Relaxed structures: P-3m1 La2O3(0001) on P4/nmm LaOF(101)

2 cells of La2O3(0001) on 1 of LaOF(101), with [11-20] along [010]; the film is strained by +4.1% and +3.4% in the plane and −5.1% along its normal. The learned potential PET-MAD placed the film on the substrate, for up to three pairs of terminations. DFT then relaxed up to 6 Å on each side of the interface, with the rest of the substrate held and the rest of the film rigid, and the same atoms of each slab alone.

The interface (12 F, 24 La and 30 O atoms), relaxed in r2SCAN+rVV10:
66
Lattice="4.0587 0 0 0 7.0767 0 0 0 50.4" pbc="T T F"
O 2.03 1.323 7.45
F 0.004 4.91 7.466
La 0.003 0.354 8.132
La 2.028 3.521 8.339
O 0.001 2.499 9.09
F 2.031 6.055 9.121
F 0.003 0.146 10.693
O 2.029 3.666 10.708
La 0 2.652 11.443
La 2.026 5.861 11.662
F 2.029 1.304 12.39
O 0 4.842 12.39
F 0 2.468 14.052
O 2.029 6.006 14.052
La 0 4.979 14.772
La 2.029 1.121 14.995
O 0 0.093 15.715
F 2.029 3.632 15.715
O 2.029 1.257 17.377
F 0 4.796 17.377
La 0 0.23 18.097
La 2.029 3.449 18.32
O 0 2.421 19.04
F 2.029 5.96 19.04
F 0 0.047 20.702
O 2.029 3.585 20.702
La 4.058 2.561 21.422
La 2.028 5.773 21.651
F 2.029 1.21 22.379
O 0 4.752 22.363
F 4.058 2.368 24.019
O 2.028 5.931 24.053
La 4.057 4.889 24.78
La 2.028 1.037 24.957
F 2.028 3.495 25.581
O 4.057 0.05 25.691
O 4.058 4.691 27.33
O 2.028 1.214 27.453
La 2.025 3.575 28.037
La 4.057 7.048 27.997
O 2.028 5.825 29.379
O 0.001 2.474 29.475
La 2.027 1.249 30.824
La 4.056 4.744 30.833
O 4.057 0.049 31.401
O 2.028 3.567 31.448
O 2.026 1.228 33.207
O 4.056 4.766 33.207
La 4.058 0.043 33.802
La 2.029 3.581 33.802
O 4.055 2.403 35.206
O 2.026 5.941 35.206
La 2.029 1.233 36.606
La 0 4.771 36.606
O 0.001 0.046 37.206
O 2.03 3.585 37.206
O 2.029 1.236 38.965
O 0 4.774 38.965
La 4.055 0.048 39.577
La 2.026 3.586 39.577
O 0 2.423 40.961
O 2.03 5.961 40.961
La 2.027 1.269 42.417
La 4.056 4.807 42.417
O 0 0.082 42.949
O 2.03 3.62 42.949

The strained slab of P-3m1 La2O3(0001) alone (12 La and 18 O atoms), relaxed in r2SCAN+rVV10:
30
Lattice="4.0587 0 0 0 7.0767 0 0 0 28.8" pbc="T T F"
O 2.021 1.245 6.602
O 4.058 4.649 7.128
La 4.039 0.091 7.271
La 2.035 3.406 7.406
O 4.042 2.072 8.646
O 2.037 6.21 8.821
La 4.051 4.884 10.103
La 2.022 1.176 10.162
O 2.026 3.636 10.585
O 4.054 0.025 10.833
O 2.023 1.244 12.538
O 4.053 4.782 12.538
La 4.055 0.059 13.133
La 2.025 3.597 13.133
O 4.052 2.419 14.537
O 2.023 5.957 14.537
La 2.026 1.249 15.938
La 4.055 4.787 15.938
O 4.056 0.062 16.537
O 2.027 3.601 16.537
O 2.026 1.252 18.297
O 4.055 4.791 18.297
La 4.052 0.064 18.908
La 2.023 3.602 18.908
O 4.056 2.439 20.292
O 2.026 5.977 20.292
La 2.023 1.285 21.748
La 4.053 4.823 21.748
O 4.056 0.098 22.28
O 2.026 3.636 22.28
